Relaxed structures from a DFT study of interstitial H in amorphous In-Zn oxide (In:Zn = 1:5)

They can include metastable forms and reference structures, such as a clean host or a free molecule. Learned potentials proposed many of the starting structures, and made any amorphous part.

A periodic cell (HIn12O78Zn60, charge +1), relaxed in r2SCAN:
151
Lattice="12.2209 0 0 0 12.2209 0 0 0 12.2209" pbc="T T T"
O 3.033 0.494 0.044
Zn 7.793 1.158 0.245
O 5.38 1.817 0.299
Zn 3.569 5.875 0.302
Zn 10.362 6.09 0.331
In 4.917 11.737 0.32
O 0.088 5.704 0.503
O 2.721 4.046 0.628
O 0.446 10.119 0.59
O 12.047 0.614 0.738
Zn 3.435 2.245 0.689
Zn 6.599 5.534 0.653
Zn 10.441 1.842 0.808
In 10.783 11.093 0.864
Zn 1.565 11.726 0.864
Zn 0.348 3.756 0.972
O 10.355 7.963 0.992
Zn 1.312 8.471 1.009
O 8.463 5.866 1.231
O 7.068 9.21 1.165
O 9.295 0.227 1.279
O 2.987 7.539 1.338
In 4.917 8.561 1.253
Zn 8.405 7.864 1.552
O 7.807 2.472 1.772
O 5.365 4.741 1.924
O 10.712 3.324 2.016
O 4.93 10.694 2.181
In 5.839 2.764 2.256
Zn 2.907 4.291 2.625
Zn 9.319 4.723 2.637
Zn 0.177 5.852 2.568
O 3.715 2.451 2.662
O 0.625 7.753 2.762
O 1.984 11.769 2.754
Zn 8.581 1.037 2.871
O 0.962 4.103 2.921
Zn 6.689 10.195 2.865
O 10.881 10.471 2.931
O 5.71 7.574 3.021
Zn 2.522 7.517 3.338
In 10.842 8.229 3.257
O 8.735 8.689 3.398
Zn 5.128 5.836 3.528
O 10.657 6.047 3.494
Zn 3.481 10.76 3.458
Zn 0.211 11.468 3.546
O 7.515 11.789 3.561
Zn 11.214 2.528 3.807
O 3.153 5.779 3.838
Zn 9.147 10.662 3.816
In 2.505 1.333 3.916
O 0.403 1.198 4.2
O 6.159 2.201 4.301
Zn 7.135 7.932 4.276
O 2.95 9.112 4.309
O 9.551 1.585 4.436
O 8.539 4.574 4.506
Zn 5.989 0.237 4.624
O 3.993 0.017 4.753
Zn 7.977 2.769 4.837
Zn 1.074 4.119 4.928
O 6.318 9.678 4.857
O 5.318 4.894 5.256
Zn 10.302 5.201 5.294
O 2.61 2.929 5.381
Zn 4.667 3.075 5.355
O 10.913 8.394 5.425
Zn 4.591 9.05 5.442
O 0.458 10.882 5.405
O 11.44 3.629 5.48
Zn 7.141 5.208 5.731
O 9.332 10.972 5.741
Zn 3.351 5.726 5.852
Zn 1.816 9.661 5.889
Zn 0.629 0.532 6.035
O 1.207 5.754 5.979
O 7.506 7.139 6.015
Zn 12.2 7.182 6.233
Zn 11.098 10.135 6.309
In 9.449 0.698 6.417
O 4.189 7.385 6.451
Zn 9.323 7.77 6.534
In 7.431 10.31 6.589
O 6.266 12.051 6.569
O 8.051 2.18 6.729
O 3.501 10.101 6.831
O 4.574 1.984 7.013
O 10.458 6.229 7.026
In 4.042 12.074 6.964
O 11.335 0.918 7.157
Zn 11.459 2.875 7.274
Zn 5.935 7.276 7.274
O 1.258 8.264 7.332
O 2.029 0.619 7.45
Zn 6.361 1.568 7.525
O 3.114 4.792 7.646
In 2.724 2.682 7.736
O 7.439 4.798 7.7
Zn 3.166 8.343 7.814
O 6.17 9.168 7.78
O 8.946 9.289 7.793
Zn 1.119 5.205 7.854
H 7.993 5.583 7.91
O 11.765 10.354 8.129
Zn 8.31 3.21 8.39
O 0.805 3.295 8.359
Zn 0.536 11.977 8.616
O 10.174 3.076 8.811
O 8.66 12.096 8.787
Zn 0.333 8.7 8.976
Zn 3.793 5.692 9.129
O 5.439 6.571 9.073
Zn 7.678 8.504 9.063
In 10.291 6.368 9.191
O 8.266 6.701 9.237
Zn 5.15 10.096 9.173
O 4.89 12.001 9.185
In 10.049 10.517 9.34
O 6.851 2.132 9.356
O 0.074 5.727 9.405
O 3.673 8.813 9.568
Zn 6.906 0.147 9.705
Zn 9.818 1.311 9.717
Zn 6.86 5.514 9.76
O 10.768 8.336 9.755
O 11.282 0.12 9.978
O 3.595 2.521 9.956
Zn 11.614 3.851 10.022
Zn 3.304 0.547 10.161
O 1.745 11.632 10.19
O 6.605 9.277 10.433
Zn 5.133 7.92 10.575
Zn 5.546 2.717 10.705
O 2.74 5.584 10.693
Zn 2.448 9.807 10.799
Zn 2.278 3.662 10.875
O 10.085 5.046 10.925
O 1.008 8.357 10.916
Zn 0.976 6.393 11.048
Zn 0.403 0.896 11.108
O 6.754 4.318 11.222
O 0.507 2.902 11.347
O 9.242 2.086 11.442
Zn 8.637 3.879 11.357
O 9.691 10.229 11.455
Zn 11.224 8.712 11.616
O 6.848 11.897 11.628
Zn 7.74 10.106 11.791
O 4.039 9.904 11.985
O 5.284 6.848 12.167

A periodic cell (HIn12O78Zn60, charge +1), relaxed in HSE06:
151
Lattice="12.2209 0 0 0 12.2209 0 0 0 12.2209" pbc="T T T"
O 3.053 0.479 0.054
Zn 7.796 1.156 0.247
O 5.38 1.828 0.297
Zn 3.553 5.887 0.294
Zn 10.36 6.097 0.325
In 4.909 11.716 0.334
O 0.087 5.722 0.5
O 2.719 4.042 0.627
Zn 6.59 5.525 0.645
O 0.442 10.116 0.595
O 12.048 0.608 0.73
Zn 3.448 2.241 0.689
Zn 10.437 1.84 0.808
In 10.792 11.095 0.874
Zn 1.562 11.732 0.871
Zn 0.351 3.778 0.962
O 10.361 7.964 0.996
Zn 1.295 8.467 1.037
O 8.461 5.859 1.225
O 7.067 9.198 1.167
O 9.309 0.223 1.272
O 2.985 7.547 1.345
In 4.92 8.547 1.258
Zn 8.416 7.862 1.554
O 7.787 2.455 1.778
O 5.377 4.73 1.929
O 10.717 3.336 1.996
In 5.83 2.76 2.249
O 4.925 10.685 2.182
Zn 2.893 4.278 2.628
Zn 9.316 4.735 2.645
Zn 0.161 5.855 2.568
O 3.71 2.444 2.663
O 0.62 7.751 2.784
O 1.981 11.774 2.76
Zn 8.559 1.011 2.852
O 0.951 4.108 2.929
Zn 6.676 10.181 2.868
O 10.883 10.469 2.932
O 5.708 7.577 3.026
Zn 2.528 7.517 3.343
In 10.842 8.227 3.264
O 8.74 8.678 3.4
Zn 5.12 5.831 3.52
O 10.65 6.055 3.5
Zn 3.476 10.765 3.457
Zn 0.214 11.467 3.562
O 7.517 11.767 3.563
Zn 11.244 2.548 3.787
O 3.152 5.773 3.837
Zn 9.146 10.633 3.825
In 2.51 1.332 3.915
O 0.421 1.203 4.204
O 6.154 2.193 4.284
Zn 7.134 7.935 4.284
O 2.956 9.117 4.313
O 9.555 1.612 4.38
O 8.534 4.576 4.513
Zn 5.99 0.233 4.626
O 3.985 0.022 4.754
Zn 7.966 2.773 4.812
Zn 1.08 4.122 4.941
O 6.327 9.675 4.87
O 5.322 4.89 5.253
Zn 10.302 5.191 5.298
O 2.615 2.92 5.378
Zn 4.671 3.071 5.355
O 10.91 8.401 5.422
O 0.453 10.886 5.417
O 11.443 3.626 5.484
Zn 4.591 9.056 5.454
Zn 7.14 5.215 5.74
O 9.325 10.99 5.743
Zn 3.36 5.732 5.857
Zn 1.82 9.668 5.886
Zn 0.636 0.533 6.042
O 1.209 5.759 5.986
O 7.502 7.137 6.018
Zn 12.199 7.189 6.244
In 9.487 0.729 6.309
Zn 11.091 10.136 6.321
O 4.187 7.392 6.463
Zn 9.319 7.771 6.539
In 7.434 10.323 6.595
O 6.253 12.038 6.567
O 8.058 2.144 6.7
O 3.501 10.12 6.83
O 4.576 1.978 7.015
O 10.463 6.238 7.026
In 4.04 12.082 6.957
O 11.319 0.921 7.128
Zn 11.464 2.869 7.287
Zn 5.931 7.287 7.283
O 1.251 8.28 7.335
O 2.037 0.621 7.455
Zn 6.367 1.544 7.527
In 2.734 2.679 7.731
O 3.122 4.781 7.651
O 7.451 4.785 7.699
Zn 3.158 8.367 7.811
O 6.183 9.175 7.776
O 8.951 9.308 7.778
Zn 1.126 5.19 7.852
H 8.002 5.568 7.913
O 11.751 10.358 8.144
O 0.822 3.287 8.347
Zn 8.311 3.183 8.355
Zn 0.551 11.96 8.631
O 10.167 3.066 8.813
O 8.634 12.062 8.871
Zn 0.317 8.706 8.98
Zn 3.806 5.67 9.136
O 5.437 6.57 9.082
Zn 7.693 8.513 9.053
In 10.292 6.379 9.183
O 8.275 6.702 9.186
Zn 5.153 10.091 9.165
O 4.89 11.995 9.185
O 6.852 2.12 9.348
O 0.063 5.722 9.394
In 10.047 10.534 9.35
O 3.68 8.816 9.566
Zn 6.888 0.137 9.743
Zn 9.795 1.298 9.719
Zn 6.874 5.525 9.742
O 10.752 8.335 9.759
O 11.287 0.136 9.96
O 3.592 2.524 9.959
Zn 11.595 3.859 10.02
Zn 3.312 0.547 10.165
O 1.749 11.638 10.206
O 6.623 9.277 10.426
Zn 5.147 7.929 10.577
Zn 5.556 2.721 10.702
O 2.733 5.585 10.689
Zn 2.459 9.798 10.807
Zn 2.271 3.665 10.873
O 10.073 5.069 10.909
O 1 8.364 10.91
Zn 0.97 6.401 11.027
Zn 0.388 0.906 11.104
O 6.768 4.329 11.203
O 0.495 2.914 11.341
O 9.236 2.092 11.447
Zn 8.647 3.885 11.368
O 9.706 10.236 11.466
Zn 11.222 8.731 11.614
O 6.825 11.89 11.668
Zn 7.74 10.107 11.798
O 4.054 9.886 11.995
O 5.277 6.851 12.17

A periodic cell (In12O78Zn60), relaxed in r2SCAN:
150
Lattice="12.2209 0 0 0 12.2209 0 0 0 12.2209" pbc="T T T"
O 3.042 0.545 0.053
Zn 7.761 1.21 0.218
O 5.407 1.854 0.311
Zn 3.563 5.91 0.305
Zn 10.332 6.057 0.324
In 4.912 11.774 0.352
Zn 6.608 5.528 0.539
O 0.076 5.712 0.498
O 2.72 4.083 0.633
O 0.47 10.167 0.628
O 12.042 0.654 0.746
Zn 3.469 2.296 0.68
Zn 10.406 1.876 0.775
In 10.798 11.116 0.874
Zn 1.576 11.777 0.872
Zn 0.334 3.767 0.955
O 10.352 7.941 1.008
Zn 1.308 8.499 1.009
O 9.286 0.24 1.231
O 8.451 5.874 1.225
O 7.075 9.224 1.195
O 2.982 7.569 1.345
In 4.913 8.597 1.26
Zn 8.397 7.859 1.562
O 7.825 2.499 1.784
O 5.408 4.78 1.893
O 10.723 3.356 1.976
O 4.95 10.728 2.208
In 5.859 2.808 2.269
Zn 2.896 4.313 2.63
Zn 9.289 4.73 2.641
Zn 0.174 5.858 2.557
O 3.732 2.488 2.661
Zn 8.587 1.027 2.833
O 0.628 7.758 2.765
O 2.013 11.797 2.765
O 0.949 4.098 2.937
Zn 6.693 10.208 2.904
O 10.892 10.486 2.944
O 5.666 7.654 3.075
Zn 2.532 7.548 3.344
In 10.846 8.225 3.264
O 8.74 8.68 3.413
Zn 5.149 5.867 3.493
O 10.659 6.043 3.49
Zn 3.502 10.785 3.485
Zn 0.236 11.478 3.553
O 7.549 11.801 3.589
Zn 11.302 2.58 3.75
O 3.156 5.803 3.824
Zn 9.153 10.636 3.837
In 2.553 1.357 3.93
O 0.445 1.211 4.213
O 9.619 1.634 4.334
O 6.184 2.22 4.306
Zn 7.127 7.954 4.314
O 2.967 9.136 4.326
O 8.525 4.607 4.53
Zn 6.032 0.263 4.673
O 4.028 0.038 4.78
Zn 8.008 2.788 4.806
Zn 1.111 4.145 4.949
O 6.363 9.725 4.914
O 5.326 4.937 5.212
Zn 10.301 5.197 5.288
O 2.643 2.949 5.396
Zn 4.72 3.119 5.392
O 10.923 8.393 5.434
O 0.482 10.886 5.413
O 11.467 3.637 5.478
Zn 4.623 9.087 5.457
Zn 3.406 5.75 5.844
O 9.376 10.977 5.753
Zn 7.141 5.19 5.88
Zn 1.849 9.677 5.915
Zn 0.735 0.528 6.037
O 1.237 5.78 5.985
O 7.508 7.138 6.027
Zn 12.213 7.19 6.248
In 9.593 0.733 6.26
Zn 11.128 10.122 6.33
O 4.207 7.422 6.457
Zn 9.314 7.751 6.548
O 6.309 12.128 6.621
O 8.18 2.145 6.678
In 7.47 10.389 6.678
O 3.526 10.132 6.851
O 4.636 2.024 7.036
O 10.475 6.22 7.016
In 4.116 12.105 7.014
O 11.418 0.914 7.139
Zn 11.545 2.868 7.265
Zn 5.961 7.311 7.282
O 1.278 8.278 7.353
O 2.082 0.641 7.479
Zn 6.463 1.738 7.565
O 3.138 4.823 7.649
O 7.089 4.498 7.681
In 2.779 2.708 7.754
Zn 3.196 8.367 7.836
O 6.186 9.204 7.813
O 8.96 9.269 7.799
Zn 1.149 5.235 7.864
Zn 8.515 3.439 8.142
O 11.778 10.362 8.151
O 0.852 3.32 8.371
Zn 0.515 12.011 8.626
O 10.221 3.047 8.778
O 8.606 11.993 8.851
Zn 0.342 8.703 8.994
Zn 3.811 5.72 9.139
O 5.443 6.605 9.064
Zn 7.683 8.489 9.091
In 10.255 6.371 9.175
Zn 5.144 10.084 9.223
O 4.842 11.98 9.217
O 6.902 2.052 9.432
Zn 6.901 5.369 9.405
O 0.065 5.753 9.392
O 8.266 6.718 9.358
In 10.051 10.505 9.36
O 3.668 8.804 9.613
Zn 6.852 0.11 9.723
Zn 9.687 1.293 9.679
O 10.78 8.336 9.756
O 11.232 0.166 9.96
O 3.6 2.537 9.961
Zn 11.62 3.866 10.015
Zn 3.278 0.563 10.179
O 1.708 11.657 10.216
O 6.61 9.294 10.463
Zn 5.196 7.881 10.566
Zn 5.576 2.737 10.671
O 2.733 5.604 10.69
Zn 2.441 9.825 10.823
Zn 2.283 3.683 10.871
O 10.102 5.016 10.904
Zn 0.961 6.403 11.044
O 0.99 8.372 10.961
Zn 0.352 0.917 11.102
O 6.727 4.378 11.108
Zn 8.583 3.891 11.199
O 0.516 2.919 11.338
O 9.219 2.116 11.418
O 9.71 10.211 11.486
Zn 11.186 8.688 11.628
O 6.832 11.895 11.673
Zn 7.748 10.127 11.82
O 3.999 9.958 12.033
O 5.272 6.884 12.196

A periodic cell (HIn12O78Zn60, charge -1), relaxed in r2SCAN:
151
Lattice="12.2209 0 0 0 12.2209 0 0 0 12.2209" pbc="T T T"
O 3.088 0.327 -0.001
Zn 7.67 1.155 0.081
O 5.302 6.81 0.07
In 4.979 11.7 0.25
O 5.576 1.701 0.416
Zn 10.329 6.069 0.524
Zn 3.386 6.162 0.512
O 2.397 3.575 0.646
Zn 6.575 5.402 0.605
O 0.342 10.194 0.627
Zn 3.492 2.044 0.718
O 0.052 5.691 0.652
O 11.919 0.695 0.751
Zn 10.287 1.958 0.8
O 2.898 8.142 0.827
Zn 1.444 11.85 0.78
Zn 0.343 3.695 0.958
In 10.709 11.172 1.003
O 10.338 7.966 1.125
O 9.14 0.303 1.185
In 5.008 8.612 1.181
O 8.392 5.857 1.286
O 7.129 9.257 1.324
Zn 1.192 8.733 1.44
Zn 8.382 7.823 1.69
O 5.492 4.611 1.936
O 10.787 3.364 1.99
O 7.978 2.757 2.144
O 4.87 10.655 2.106
In 5.923 2.69 2.373
Zn 2.835 4.124 2.498
O 3.172 6.001 2.487
Zn 9.091 4.479 2.62
Zn 0.173 5.778 2.65
O 3.789 2.382 2.691
O 1.913 11.801 2.724
Zn 8.641 1.041 2.857
O 0.597 7.735 2.933
Zn 6.594 10.279 2.966
O 10.823 10.497 3.032
O 0.953 4.02 3.093
O 5.592 7.693 3.081
Zn 5.014 5.883 3.3
In 10.794 8.143 3.384
Zn 3.427 10.796 3.399
O 10.614 5.971 3.486
O 8.717 8.616 3.575
Zn 0.179 11.513 3.642
O 7.537 11.849 3.594
Zn 2.429 7.362 3.685
Zn 11.491 2.67 3.764
Zn 9.065 10.577 3.933
In 2.569 1.353 4.013
O 0.5 1.195 4.341
O 9.781 1.646 4.286
O 2.907 9.144 4.285
O 6.203 2.221 4.435
Zn 6.994 8.002 4.376
O 8.458 4.584 4.591
O 4.043 0.004 4.747
Zn 6.04 0.249 4.761
Zn 8.084 2.721 4.81
O 6.35 9.818 4.978
Zn 1.235 4.286 5.051
O 5.053 5.018 5.085
Zn 10.294 5.159 5.244
O 1.84 6.169 5.157
Zn 4.719 3.113 5.424
Zn 4.578 9.206 5.425
O 2.701 3.027 5.457
O 11.602 3.721 5.546
O 0.307 10.87 5.505
O 10.99 8.116 5.567
Zn 6.923 5.185 5.73
O 9.371 10.984 5.81
Zn 1.806 9.784 5.861
O 7.314 7.069 6.025
Zn 3.551 5.827 6.138
Zn 0.873 0.455 6.155
In 9.801 0.724 6.159
Zn 0.406 7.127 6.175
Zn 9.222 7.475 6.432
O 4.24 7.582 6.471
Zn 10.989 9.903 6.468
O 6.317 0.015 6.69
O 8.449 2.158 6.699
O 3.476 10.235 6.788
H 12.191 5.743 6.944
In 7.48 10.473 6.886
In 4.209 12.155 7.129
O 11.534 1.012 7.186
O 4.742 2.164 7.158
O 9.789 5.728 7.171
O 2.274 0.764 7.42
Zn 11.617 2.961 7.372
Zn 5.918 7.424 7.409
O 1.237 8.438 7.351
Zn 8.908 3.976 7.522
O 6.979 4.189 7.452
Zn 6.651 2.053 7.575
O 8.995 9.026 7.566
In 2.865 2.824 7.832
Zn 3.16 8.582 7.806
O 2.979 5.1 7.885
O 6.162 9.266 8.037
Zn 1.041 5.283 8.086
O 11.604 10.425 8.265
O 0.942 3.349 8.455
O 8.239 11.496 8.7
Zn 0.112 12.206 8.683
O 10.16 3.215 8.787
O 5.446 6.393 9.023
Zn 7.865 8.477 9.003
Zn 0.225 8.764 9.016
Zn 6.797 5.036 9.136
In 10.093 6.406 9.28
O 4.683 11.777 9.301
Zn 3.587 6.243 9.422
O 7.034 1.844 9.52
O 8.036 6.566 9.494
In 9.917 10.59 9.514
O 12.121 5.801 9.572
O 3.594 8.293 9.601
Zn 6.631 12.127 9.584
Zn 9.191 1.637 9.65
Zn 5.129 9.736 9.714
O 10.582 8.378 9.814
O 10.654 0.38 9.946
O 3.643 2.515 10.037
Zn 3.108 0.498 10.117
Zn 11.402 3.97 10.124
O 1.283 0.045 10.157
Zn 5.565 2.664 10.629
Zn 6.163 7.223 10.633
O 6.933 8.98 10.595
Zn 2.213 3.625 10.896
O 0.857 8.35 10.854
Zn 12.158 1.109 11.047
O 6.591 4.341 11.033
O 2.636 5.603 10.986
O 9.996 5.147 11.058
Zn 0.826 6.399 11.206
Zn 2.711 8.915 11.212
O 0.309 3.01 11.293
Zn 8.464 4.099 11.294
O 9.034 2.308 11.543
O 4.432 9.878 11.625
O 9.751 10.222 11.618
O 6.869 11.764 11.566
Zn 11.208 8.73 11.701
Zn 7.821 10.07 11.914

A periodic cell (HIn12O78Zn60, charge -1), relaxed in HSE06:
151
Lattice="12.2209 0 0 0 12.2209 0 0 0 12.2209" pbc="T T T"
O 5.341 6.82 0.077
Zn 7.732 1.184 0.207
In 4.949 11.729 0.236
O 5.348 1.734 0.324
Zn 10.311 6.108 0.461
Zn 3.422 6.182 0.507
O 2.328 3.569 0.635
Zn 6.59 5.384 0.615
O 0.022 5.704 0.639
O 0.354 10.16 0.637
O 11.946 0.672 0.741
Zn 3.376 2.014 0.685
Zn 10.318 1.912 0.831
O 2.931 8.148 0.823
Zn 1.438 11.821 0.823
Zn 0.299 3.716 0.935
In 10.753 11.127 1.021
O 10.353 7.975 1.132
O 9.24 0.236 1.238
In 5.039 8.629 1.164
O 8.415 5.866 1.303
O 7.144 9.271 1.328
Zn 1.216 8.7 1.433
Zn 8.403 7.849 1.697
O 7.764 2.406 1.83
O 10.714 3.38 2.007
O 5.539 4.597 1.965
O 4.872 10.673 2.088
In 5.812 2.64 2.313
Zn 2.784 4.12 2.474
O 3.176 5.988 2.481
Zn 0.182 5.802 2.631
O 3.72 2.372 2.677
Zn 9.258 4.692 2.688
O 1.914 11.789 2.756
Zn 8.602 0.984 2.863
O 0.607 7.735 2.938
Zn 6.573 10.273 2.974
O 0.909 4.033 3.085
O 5.604 7.696 3.059
O 10.847 10.462 3.059
Zn 5.02 5.882 3.29
In 10.817 8.167 3.396
Zn 3.446 10.796 3.401
O 10.643 5.999 3.534
O 8.735 8.596 3.588
O 7.542 11.801 3.638
Zn 2.445 7.36 3.694
Zn 0.191 11.496 3.676
Zn 11.484 2.675 3.766
In 2.566 1.343 4.034
Zn 9.073 10.546 3.962
O 0.498 1.196 4.34
O 9.736 1.675 4.256
O 2.922 9.146 4.296
O 6.201 2.232 4.38
Zn 6.991 8.003 4.378
O 8.474 4.576 4.553
O 4.051 0.013 4.74
Zn 6.046 0.267 4.769
Zn 8.059 2.731 4.81
Zn 1.234 4.284 5.042
O 6.353 9.8 4.993
O 5.061 5.027 5.087
O 1.846 6.165 5.157
Zn 10.32 5.16 5.295
O 2.706 3.033 5.435
Zn 4.722 3.121 5.4
Zn 4.581 9.212 5.455
O 0.324 10.871 5.535
O 11.603 3.71 5.552
O 10.997 8.125 5.566
Zn 6.93 5.186 5.73
O 9.374 11.015 5.828
Zn 1.823 9.784 5.875
O 7.316 7.06 6.019
In 9.798 0.753 6.115
Zn 3.556 5.829 6.145
Zn 0.875 0.462 6.163
Zn 0.417 7.136 6.172
Zn 9.214 7.491 6.432
O 4.244 7.582 6.486
Zn 10.981 9.911 6.476
O 6.317 0.012 6.691
O 8.442 2.159 6.681
O 3.487 10.252 6.806
H 12.194 5.734 6.932
In 7.478 10.487 6.903
O 4.756 2.18 7.136
In 4.227 12.164 7.137
O 11.516 1.007 7.158
O 9.784 5.74 7.175
O 2.314 0.788 7.374
Zn 11.637 2.946 7.383
Zn 5.924 7.424 7.416
O 1.246 8.434 7.359
Zn 8.911 3.971 7.531
O 6.997 4.207 7.461
Zn 6.651 2.077 7.595
O 8.991 9.043 7.55
In 2.889 2.828 7.83
Zn 3.166 8.588 7.81
O 2.984 5.104 7.891
O 6.169 9.264 8.034
Zn 1.045 5.273 8.097
O 11.586 10.405 8.278
O 0.969 3.343 8.437
O 8.213 11.451 8.749
Zn 0.062 12.194 8.67
O 10.164 3.204 8.769
O 5.457 6.401 9.043
Zn 7.867 8.513 9.005
Zn 0.224 8.761 9.021
Zn 6.806 5.05 9.158
In 10.081 6.418 9.274
O 4.698 11.791 9.311
Zn 3.603 6.239 9.429
O 7.039 1.864 9.525
O 8.037 6.601 9.477
In 9.917 10.591 9.528
O 12.101 5.795 9.565
O 3.606 8.299 9.603
Zn 6.645 12.158 9.647
Zn 9.204 1.624 9.651
Zn 5.135 9.75 9.712
O 10.577 8.369 9.813
O 10.658 0.361 9.924
O 3.612 2.527 10.004
O 1.274 0.063 10.095
Zn 3.095 0.509 10.103
Zn 11.363 3.977 10.128
Zn 6.195 7.25 10.636
O 6.942 9.021 10.601
Zn 5.552 2.646 10.681
Zn 2.184 3.628 10.878
O 0.863 8.345 10.858
Zn 12.171 1.091 11.04
O 6.621 4.336 11.046
O 9.954 5.159 11.03
O 2.641 5.606 10.994
Zn 0.83 6.394 11.187
Zn 2.73 8.913 11.209
O 0.269 3.009 11.281
Zn 8.48 4.024 11.32
O 9.121 2.269 11.528
O 4.455 9.89 11.633
O 9.766 10.224 11.62
O 6.877 11.841 11.648
Zn 11.213 8.738 11.69
Zn 7.82 10.123 11.926
O 3.03 0.272 12.199

A periodic cell (In12O78Zn60), relaxed in r2SCAN:
150
Lattice="12.2209 0 0 0 12.2209 0 0 0 12.2209" pbc="T T T"
Zn 7.695 1.176 0.043
O 5.293 6.797 0.006
In 4.996 11.695 0.217
O 5.584 1.712 0.367
Zn 3.379 6.141 0.506
Zn 10.345 6.083 0.481
O 2.415 3.59 0.624
Zn 6.559 5.386 0.551
O 0.071 5.703 0.596
O 0.365 10.183 0.619
O 11.959 0.713 0.707
Zn 3.507 2.044 0.683
Zn 10.31 1.969 0.755
O 2.903 8.112 0.793
Zn 1.468 11.844 0.76
Zn 0.36 3.705 0.896
In 10.742 11.197 0.98
O 9.174 0.328 1.143
O 10.338 7.97 1.084
In 5.019 8.601 1.124
O 8.393 5.844 1.203
O 7.132 9.252 1.27
Zn 1.221 8.728 1.444
Zn 8.367 7.809 1.637
O 10.813 3.386 1.928
O 5.456 4.603 1.874
O 7.984 2.763 2.093
O 4.87 10.636 2.067
In 5.929 2.689 2.326
Zn 2.844 4.095 2.493
Zn 9.089 4.472 2.548
O 3.148 5.984 2.518
Zn 0.177 5.767 2.601
O 3.797 2.357 2.659
O 1.923 11.767 2.711
Zn 8.65 1.049 2.816
O 0.607 7.72 2.938
Zn 6.603 10.272 2.916
O 5.611 7.676 3.02
O 10.833 10.493 2.999
O 0.954 4.021 3.077
Zn 5.027 5.877 3.254
In 10.781 8.157 3.294
O 10.607 5.982 3.399
Zn 3.44 10.751 3.369
O 8.711 8.619 3.523
O 7.548 11.847 3.537
Zn 0.188 11.497 3.629
Zn 11.523 2.68 3.706
Zn 2.422 7.33 3.709
Zn 9.067 10.577 3.889
In 2.595 1.307 3.98
O 9.812 1.675 4.226
O 0.516 1.194 4.311
Zn 6.995 8.001 4.331
O 2.898 9.113 4.29
O 6.224 2.208 4.382
O 8.462 4.591 4.532
Zn 6.058 0.233 4.716
O 4.064 12.181 4.722
Zn 8.098 2.726 4.764
O 6.351 9.815 4.933
Zn 1.261 4.211 5.035
O 5.048 5.001 5.035
Zn 10.301 5.159 5.139
O 1.739 6.12 5.276
O 2.737 2.994 5.419
Zn 4.749 3.086 5.377
Zn 4.59 9.208 5.413
O 11.622 3.772 5.538
O 10.966 8.133 5.494
O 0.3 10.858 5.498
Zn 6.92 5.176 5.669
O 9.376 11.011 5.76
Zn 0.389 7.278 5.945
Zn 1.818 9.818 5.858
O 7.319 7.053 5.974
Zn 0.889 0.456 6.124
In 9.841 0.745 6.094
Zn 3.583 5.806 6.109
Zn 9.214 7.45 6.367
O 4.249 7.565 6.428
Zn 10.938 9.913 6.464
O 6.343 0.012 6.646
O 8.49 2.175 6.649
O 3.472 10.206 6.79
In 7.5 10.475 6.838
O 4.788 2.153 7.116
O 9.95 5.755 7.093
In 4.244 12.128 7.1
O 11.558 1.03 7.151
Zn 11.626 2.978 7.343
O 1.209 8.327 7.339
O 2.307 0.74 7.376
Zn 8.963 4.016 7.448
O 7.036 4.205 7.396
Zn 5.937 7.427 7.37
Zn 6.698 2.048 7.528
O 9.026 9.013 7.479
In 2.911 2.781 7.789
Zn 3.143 8.524 7.765
O 3.088 5.087 7.863
O 6.178 9.266 7.988
O 11.62 10.43 8.242
Zn 1.271 5.289 8.291
O 0.99 3.375 8.35
Zn 0.13 12.214 8.645
O 10.178 3.249 8.743
O 8.243 11.445 8.677
Zn 7.897 8.524 8.95
O 5.488 6.407 8.992
Zn 0.212 8.756 8.987
Zn 6.821 5.031 9.084
In 10.099 6.453 9.208
O 4.708 11.77 9.267
O 12.145 5.862 9.42
O 8.053 6.585 9.403
O 7.071 1.837 9.474
Zn 3.669 6.266 9.457
In 9.947 10.633 9.513
Zn 9.201 1.678 9.618
O 3.597 8.299 9.564
Zn 6.656 12.119 9.557
Zn 5.14 9.724 9.672
O 10.575 8.403 9.794
O 10.667 0.421 9.906
O 3.672 2.507 9.993
O 1.301 0.066 10.115
Zn 3.133 0.48 10.086
Zn 11.402 3.996 10.08
Zn 5.603 2.657 10.59
Zn 6.238 7.22 10.605
O 6.963 8.989 10.551
O 0.86 8.354 10.82
Zn 2.266 3.606 10.874
O 2.627 5.596 10.938
Zn 12.184 1.133 11.006
O 6.625 4.347 10.976
O 10.042 5.199 10.983
O 0.344 3.046 11.215
Zn 0.83 6.419 11.16
Zn 2.716 8.917 11.182
Zn 8.504 4.148 11.264
O 9.053 2.35 11.509
O 6.891 11.776 11.544
O 4.439 9.873 11.587
O 9.779 10.245 11.604
Zn 11.225 8.752 11.68
Zn 7.844 10.081 11.878
O 3.104 0.324 12.19
